Relaxed point defects in BePbP2 (I-42d)

Each is one defect in a periodic cell, named by the atoms that it adds and removes. Nearby atoms may have rearranged, and its site needn't be the most stable one. Unless it was free, the lattice is the bulk crystal's, which may come from another functional.

Be in place of one P atom (Be13P23Pb12, charge +1), loosely relaxed in r2SCAN:
48
Lattice="2.7488 -8.2463 -5.5324 2.7488 8.2463 -5.5324 8.2463 -2.7488 5.5324" pbc="T T T"
Pb 8.152 -0.01 -8.375
Be 5.586 -2.711 -8.283
Be 5.303 3.069 -8.037
P 4.213 -3.704 -6.903
P 4.163 1.732 -6.854
P 6.909 -1.756 -6.827
Be 2.817 -2.707 -5.58
Be 8.251 -2.793 -5.495
Pb 5.557 -0.009 -5.466
Pb 10.933 0.026 -5.524
Be 2.789 2.772 -5.496
Pb 5.611 5.488 -5.406
Pb 5.226 -5.667 -5.325
Be 3.85 -8.319 -4.77
P 7.188 -4.182 -4.174
P 12.901 -3.919 -4.143
P 3.762 -1.362 -4.124
P 9.251 -1.378 -4.126
P 7.24 1.439 -4.114
P 3.807 4.142 -4.118
Be 8.241 -5.475 -2.788
Pb 5.563 -2.709 -2.819
Be 8.26 0.037 -2.774
Be 2.82 0.069 -2.756
Pb 11.003 -2.687 -2.741
Pb 5.466 2.746 -2.682
P 6.844 -6.52 -1.443
P 9.632 -4.478 -1.385
P 4.177 -4.428 -1.378
P 6.914 -0.97 -1.386
P 6.902 4.531 -1.383
P 1.459 -0.92 -1.271
P 4.112 1.044 -1.306
P 9.655 1.033 -1.343
Be 10.476 5.11 -0.554
Be 5.526 -5.502 -0.02
Pb 8.307 -2.686 -0.006
Be 5.547 0.028 -0.036
Pb 8.242 2.776 -0.02
P 10.046 -6.865 1.341
P 6.552 -4.094 1.35
P 4.577 -1.327 1.414
P 10.015 -1.33 1.419
P 6.549 1.398 1.396
Pb 8.243 -5.509 2.729
Be 5.488 -2.776 2.703
Pb 8.337 0.112 2.768
P 6.769 -1.61 4.005

Be in place of one P atom (Be13P23Pb12, charge +3), loosely relaxed in r2SCAN:
48
Lattice="2.7488 -8.2463 -5.5324 2.7488 8.2463 -5.5324 8.2463 -2.7488 5.5324" pbc="T T T"
Be 5.524 -2.741 -8.377
Be 5.36 3.035 -8.113
Be 5.449 -0.202 -8.021
P 6.87 -1.514 -7.067
P 4.304 1.476 -7.086
P 4.193 -3.765 -6.903
Be 2.803 -2.75 -5.596
Be 8.265 -2.66 -5.606
Be 2.813 2.746 -5.564
Pb 5.606 -5.508 -5.518
Pb 5.577 -0.012 -5.247
P 7.279 -4.039 -4.184
P 12.727 -4.013 -4.171
P 9.221 -1.253 -4.226
P 3.808 4.143 -4.212
P 3.76 -1.437 -4.129
P 7.291 1.498 -4.09
Pb 5.49 -7.829 -3.103
Pb 10.773 -2.76 -2.862
Be 8.278 -5.458 -2.811
Be 2.787 0.006 -2.815
Be 8.267 0.06 -2.768
Pb 5.535 -2.751 -2.749
Pb 5.485 2.839 -2.746
P 6.93 -6.444 -1.404
P 9.599 -4.508 -1.374
P 1.429 -1.024 -1.443
P 6.922 -0.997 -1.414
P 4.163 0.995 -1.409
P 9.699 1.026 -1.404
P 6.919 4.563 -1.4
P 4.146 -4.452 -1.348
Be 10.799 5.23 -0.333
Pb 8.268 -8.226 -0.073
Be 5.555 -0.009 -0.056
Pb 8.19 2.694 -0.081
Be 5.556 -5.464 -0.033
Pb 2.796 -2.675 0.025
Pb 8.269 -2.712 0.003
P 10.031 -6.879 1.316
P 10.055 -1.369 1.334
P 6.516 -4.063 1.356
P 4.482 -1.282 1.381
P 6.538 1.354 1.386
Pb 8.261 -5.478 2.684
Be 5.505 -2.685 2.734
Pb 8.34 0.031 2.701
P 6.89 -1.672 4.062

Be in place of one P atom (Be13P23Pb12, charge +5), loosely relaxed in r2SCAN:
48
Lattice="2.7488 -8.2463 -5.5324 2.7488 8.2463 -5.5324 8.2463 -2.7488 5.5324" pbc="T T T"
Be 5.496 -2.656 -8.35
Pb 8.516 -0.12 -8.04
Be 5.289 3.108 -8.044
P 4.109 -3.646 -6.934
P 6.794 -1.659 -6.918
P 4.13 1.801 -6.882
Pb 5.768 -5.16 -5.721
Be 8.26 -2.655 -5.571
Be 2.786 -2.636 -5.525
Pb 5.478 0.083 -5.483
Be 3.18 5.999 -5.144
P 9.229 -1.284 -4.166
P 7.245 1.432 -4.165
P 3.806 4.183 -4.18
P 7.301 -3.969 -4.071
P 12.64 -3.98 -4.13
P 3.759 -1.303 -4.105
Be 8.297 -5.432 -2.771
Be 2.743 0.075 -2.762
Be 8.227 0.072 -2.769
Pb 10.946 2.73 -2.829
Pb 5.527 -2.602 -2.739
Pb 5.585 2.774 -2.695
Pb 10.843 -2.585 -2.63
P 9.629 -9.892 -1.427
P 4.25 -4.5 -1.446
P 6.91 -0.92 -1.362
P 9.587 1.071 -1.366
P 6.888 4.592 -1.387
P 6.977 -6.431 -1.341
P 9.604 -4.432 -1.328
P 1.397 -1.133 -1.254
P 4.078 1.048 -1.335
Be 10.738 5.29 -0.26
Be 5.557 -5.477 0.003
Pb 8.261 -2.647 0.028
Be 5.561 0.109 -0.019
Be 10.971 0.062 -0.017
Pb 8.173 2.795 -0.031
Pb 8.323 -8.238 0.06
Pb 3.046 -2.827 0.067
P 10.056 -6.795 1.365
P 6.536 -4.049 1.367
P 4.617 -1.282 1.38
P 9.999 -1.302 1.412
P 6.53 1.433 1.422
Pb 8.29 0.076 2.748
Be 5.546 -2.72 2.771

Be in place of one P atom (Be13P23Pb12, charge -1), loosely relaxed in r2SCAN:
48
Lattice="2.7488 -8.2463 -5.5324 2.7488 8.2463 -5.5324 8.2463 -2.7488 5.5324" pbc="T T T"
Be 5.568 -2.683 -8.375
Be 5.33 2.939 -7.935
P 4.274 -3.722 -7.031
P 6.891 -1.691 -6.923
P 4.085 1.677 -6.791
Be 2.914 -2.922 -5.571
Pb 5.523 -5.483 -5.488
Be 8.248 -2.712 -5.545
Pb 10.976 -0.063 -5.492
Be 8.281 2.747 -5.491
Pb 5.511 -0.066 -5.436
P 2.349 -4.903 -4.462
Be 3.589 -6.62 -4.434
P 12.736 -4.03 -4.163
P 3.789 4.145 -4.172
P 7.298 -4.078 -4.133
P 3.735 -1.477 -4.114
P 9.226 -1.406 -4.079
P 7.247 1.379 -4.109
Pb 5.201 -7.98 -2.887
Be 8.253 -5.505 -2.751
Be 2.774 0.018 -2.785
Pb 5.498 2.771 -2.754
Pb 5.536 -2.759 -2.736
Pb 10.947 -2.792 -2.686
Be 8.249 0.007 -2.71
P 6.879 -6.5 -1.362
P 4.152 1.033 -1.409
P 9.653 1.082 -1.384
P 6.876 4.529 -1.377
P 9.618 -4.597 -1.279
P 4.141 -4.441 -1.277
P 6.888 -1.012 -1.338
P 1.418 -0.908 -1.342
Be 10.706 5.229 -0.35
Be 5.487 0.02 -0.016
Be 10.944 0.022 0.029
Pb 8.25 2.759 -0.01
Pb 8.208 -2.789 0.06
Pb 2.753 -2.643 0.061
P 6.43 -4.103 1.441
P 9.966 -1.377 1.398
P 4.366 -1.193 1.446
P 6.516 1.378 1.398
Pb 8.423 -5.553 2.586
Be 5.367 -2.685 2.673
Pb 8.267 0.022 2.799
P 6.738 -1.755 4.018

Be in place of one P atom (Be13P23Pb12, charge +2, atomic moments summing to 0.5 μB), loosely relaxed in r2SCAN:
48
Lattice="2.7488 -8.2463 -5.5324 2.7488 8.2463 -5.5324 8.2463 -2.7488 5.5324" pbc="T T T"
Be 5.508 -2.752 -8.379
Be 5.381 3.04 -8.121
Be 5.49 -0.234 -8.015
P 4.328 1.47 -7.103
P 6.833 -1.583 -7.004
P 4.198 -3.735 -6.938
Be 2.813 -2.733 -5.623
Be 8.259 -2.681 -5.591
Be 2.823 2.741 -5.567
Pb 5.421 -5.575 -5.41
Pb 5.581 -0.014 -5.232
P 7.272 -4.077 -4.225
P 12.736 -3.997 -4.178
P 9.221 -1.247 -4.236
P 3.82 4.144 -4.215
P 3.751 -1.436 -4.131
P 7.295 1.514 -4.099
Pb 5.433 -7.884 -3.063
Pb 10.78 -2.757 -2.868
Be 8.267 -5.451 -2.833
Pb 5.569 -2.761 -2.791
Be 2.802 0.021 -2.809
Be 8.27 0.069 -2.779
Pb 5.473 2.819 -2.714
P 6.932 -6.451 -1.421
P 9.588 -4.508 -1.388
P 4.165 -4.442 -1.359
P 1.448 -1.01 -1.432
P 6.909 -0.978 -1.42
P 4.13 1.03 -1.388
P 9.714 1.027 -1.417
P 6.925 4.563 -1.399
Be 10.808 5.25 -0.334
Pb 8.273 -8.202 -0.069
Be 5.531 0.008 -0.071
Pb 8.198 2.693 -0.076
Be 5.573 -5.463 -0.043
Pb 2.823 -2.668 0.035
Pb 8.269 -2.702 -0.015
P 10.059 -6.867 1.309
P 10.051 -1.365 1.334
P 6.527 -4.065 1.358
P 4.502 -1.271 1.401
P 6.531 1.354 1.375
Pb 8.29 -5.464 2.68
Be 5.517 -2.699 2.731
Pb 8.347 0.057 2.717
P 6.89 -1.666 4.063

Be in place of one Pb atom (Be13P24Pb11, charge -2), loosely relaxed in r2SCAN:
48
Lattice="2.7488 -8.2463 -5.5324 2.7488 8.2463 -5.5324 8.2463 -2.7488 5.5324" pbc="T T T"
Be 5.536 -2.701 -8.245
Pb 8.154 -0.046 -8.192
Be 5.474 2.69 -8.245
P 4.145 -3.757 -6.891
P 6.671 -1.555 -6.697
P 4.335 1.55 -6.705
Be 8.183 -2.722 -5.578
Be 2.816 2.707 -5.574
Pb 5.526 -5.497 -5.497
Be 2.805 -2.683 -5.505
Be 5.505 -0.001 -5.539
Pb 10.997 0.017 -5.493
Be 8.198 2.671 -5.544
Pb 5.495 5.484 -5.509
P 3.969 -1.17 -4.357
P 7.039 1.176 -4.372
P 3.775 -6.885 -4.14
P 7.23 -4.089 -4.123
P 12.739 -4.107 -4.14
P 9.294 -1.423 -4.133
P 3.758 4.117 -4.116
Pb 5.438 -2.659 -2.856
Be 2.815 -0.023 -2.862
Be 8.194 0.003 -2.867
Pb 5.538 2.65 -2.882
Be 8.256 -5.497 -2.775
Pb 10.994 2.744 -2.763
Be 8.222 5.479 -2.784
Pb 11.087 -2.7 -2.669
P 6.879 -6.522 -1.394
P 4.126 -4.461 -1.403
P 9.631 -4.486 -1.374
P 1.427 -1.015 -1.422
P 6.875 -1.019 -1.391
P 4.111 1.021 -1.387
P 9.596 0.986 -1.406
P 6.829 4.447 -1.418
Pb 8.23 -2.767 0
Be 0.026 -0.006 -0.031
Be 5.489 -0.005 -0.011
Pb 8.251 2.761 0.011
P 10.008 -6.859 1.415
P 6.485 -4.165 1.379
P 9.971 -1.365 1.373
P 4.437 -1.349 1.416
P 6.522 1.36 1.389
Pb 8.259 0.006 2.783
P 6.849 -1.738 4.155

Be in place of one Pb atom (Be13P24Pb11, charge -1, atomic moments summing to 0.6 μB), relaxed in r2SCAN:
48
Lattice="2.7488 -8.2463 -5.5324 2.7488 8.2463 -5.5324 8.2463 -2.7488 5.5324" pbc="T T T"
Be 5.529 -2.701 -8.231
Pb 8.167 -0.035 -8.184
Be 5.48 2.701 -8.249
P 4.138 -3.762 -6.907
P 6.674 -1.562 -6.718
P 4.339 1.564 -6.72
Be 8.186 -2.719 -5.557
Be 2.801 2.709 -5.554
Pb 5.518 -5.5 -5.506
Be 2.799 -2.681 -5.496
Be 5.51 -0.002 -5.51
Be 8.202 2.675 -5.537
Pb 5.502 5.492 -5.527
P 3.973 -1.182 -4.37
P 7.042 1.181 -4.372
P 12.738 -4.115 -4.153
P 3.773 -6.888 -4.141
P 7.223 -4.092 -4.135
P 9.292 -1.408 -4.144
P 3.763 4.12 -4.134
Be 8.253 -5.501 -2.773
Pb 5.435 -2.658 -2.832
Be 2.816 -0.031 -2.847
Be 8.197 0 -2.84
Pb 5.541 2.655 -2.849
Be 8.223 5.481 -2.786
Pb 10.994 2.746 -2.747
Pb 11.083 -2.695 -2.649
P 6.878 -6.512 -1.389
P 4.126 -4.466 -1.404
P 9.632 -4.491 -1.394
P 1.423 -1.011 -1.421
P 6.871 -1.016 -1.396
P 4.115 1.011 -1.398
P 9.603 0.983 -1.413
P 6.825 4.462 -1.423
Pb 8.257 -8.23 0.021
Pb 8.226 -2.773 -0.005
Be 0.026 -0.004 -0.029
Be 5.492 -0.005 -0.002
Pb 8.25 2.756 -0.006
P 10.002 -6.858 1.41
P 6.488 -4.166 1.38
P 9.973 -1.382 1.36
P 4.436 -1.347 1.415
P 6.523 1.363 1.38
Pb 8.256 -0.008 2.793
P 6.847 -1.747 4.151

Pb in place of one P atom (Be12P23Pb13, charge -1), loosely relaxed in r2SCAN:
48
Lattice="2.7488 -8.2463 -5.5324 2.7488 8.2463 -5.5324 8.2463 -2.7488 5.5324" pbc="T T T"
Be 5.571 -2.731 -8.356
Be 5.251 3.198 -7.833
P 4.241 -3.682 -6.957
P 6.929 -1.785 -6.927
P 4.128 1.707 -6.861
Be 8.258 -2.791 -5.563
Be 2.862 -2.75 -5.577
Pb 5.523 -5.502 -5.49
Pb 5.583 -0.045 -5.51
Pb 10.94 -0.008 -5.475
Pb 5.519 5.58 -5.414
Pb 3.148 -6.888 -4.236
P 12.779 -4.14 -4.212
P 7.304 1.391 -4.154
P 3.757 4.103 -4.169
P 7.312 -4.122 -4.144
P 3.777 -1.388 -4.149
P 9.183 -1.419 -4.142
Be 8.277 -5.506 -2.777
Pb 10.956 -2.783 -2.788
Pb 5.562 -2.723 -2.78
Be 2.809 0.02 -2.808
Be 8.252 -0.008 -2.789
Pb 5.512 2.735 -2.783
Pb 5.474 -8.116 -2.743
P 1.467 -0.977 -1.409
P 6.925 -0.979 -1.375
P 4.15 0.997 -1.388
P 9.609 0.956 -1.379
P 6.888 4.511 -1.408
P 6.95 -6.452 -1.344
P 9.633 -4.551 -1.345
P 4.187 -4.415 -1.281
Be 10.675 5.043 -0.471
Be 5.561 -5.498 0.009
Pb 8.281 -2.742 0.023
Be 5.517 -0.018 -0.045
Be 10.973 0.002 0.009
Pb 8.193 2.69 0.009
P 10.176 -6.939 1.37
P 6.483 -4.088 1.37
P 10.019 -1.36 1.403
P 4.518 -1.284 1.415
P 6.467 1.311 1.417
Pb 8.246 -5.512 2.733
Be 5.433 -2.75 2.691
Pb 8.294 0.031 2.804
P 6.765 -1.763 4.072
